Relaxed crystal structures

Rb3OI (Pm-3m), relaxed in r2SCAN+rVV10:
{"group": "Pm-3m", "cell": {"a": 5.518}, "sites": [["Rb", "3c", 0, 0.5, 0.5], ["I", "1a", 0, 0, 0], ["O", "1b", 0.5, 0.5, 0.5]]}

CsCdI3 (Pm-3m), relaxed in r2SCAN:
{"group": "Pm-3m", "cell": {"a": 5.979}, "sites": [["I", "3c", 0, 0.5, 0.5], ["Cs", "1a", 0, 0, 0], ["Cd", "1b", 0.5, 0.5, 0.5]]}
